Relaxed point defects in RuTaO4 (C2/m)

Each is one defect in a periodic cell, named by the atoms that it adds and removes. Nearby atoms may have rearranged, and its site needn't be the most stable one. Unless it was free, the lattice is the bulk crystal's, which may come from another functional.

One O vacancy (O47Ru12Ta12, net moment 0.9 μB), relaxed in r2SCAN:
71
Lattice="-9.3532 0 -0.0466 4.694 9.1733 -4.6857 0.0697 18.3466 -18.836" pbc="T T T"
O -3.117 25.967 -22.146
Ta 2.253 24.462 -21.273
Ta -2.087 24.449 -21.141
O -1.352 22.86 -20.325
O 3.308 23.033 -20.283
O -3.735 21.481 -19.859
O 1.096 21.402 -19.782
Ru -4.645 19.652 -18.813
Ru 0.064 19.951 -18.85
Ru 0.077 22.855 -18.843
O -0.818 18.347 -17.886
O 3.89 21.331 -17.886
O -0.955 21.402 -17.901
O -3.189 16.92 -17.381
O -3.189 19.774 -17.381
O 1.542 19.899 -17.413
Ta 2.181 18.347 -16.452
Ta -2.108 18.347 -16.398
O -6.019 16.935 -15.671
O -1.38 16.722 -15.599
O 3.334 19.759 -15.625
O -8.26 15.304 -15.132
O -3.74 15.29 -15.109
O -3.579 18.347 -15.078
O 0.937 18.347 -15.061
Ru -4.618 16.896 -14.154
Ru 0.055 13.836 -14.132
Ru 0.046 16.715 -14.116
O -5.497 15.291 -13.187
O -0.979 15.269 -13.191
O -3.161 13.627 -12.715
O 1.497 13.858 -12.662
O 1.495 16.712 -12.657
Ta -7.136 12.232 -11.901
Ta -2.497 15.293 -11.871
Ta -2.122 12.244 -11.723
Ta 2.558 15.293 -11.668
O -6.074 10.798 -10.914
O -6.08 13.66 -10.911
O -1.387 13.833 -10.907
O -3.6 12.216 -10.4
O 0.92 12.23 -10.377
Ru 0.041 10.623 -9.421
Ru -4.648 10.805 -9.431
Ru -4.639 13.684 -9.446
O -5.509 9.173 -8.475
O -1.003 9.173 -8.491
O -0.838 12.229 -8.455
O 3.68 12.251 -8.459
O -7.89 7.76 -7.983
O -3.199 10.808 -7.971
O 1.463 10.586 -7.937
Ta -2.488 9.173 -7.172
Ta -6.772 9.173 -7.038
O -6.12 7.533 -6.199
O -1.43 7.755 -6.149
O -8.464 6.039 -5.755
O -3.633 6.118 -5.678
O -3.809 9.173 -5.723
O 1.03 9.173 -5.617
Ru -4.652 4.665 -4.739
Ru -4.665 7.569 -4.746
Ru -0.02 7.868 -4.663
O -5.684 6.118 -3.797
O -0.839 6.189 -3.783
O -7.891 4.489 -3.291
O -3.196 4.72 -3.297
Ta -2.531 3.053 -2.453
Ta -6.83 3.054 -2.297
O -6.124 1.418 -1.463
O -1.46 1.64 -1.467
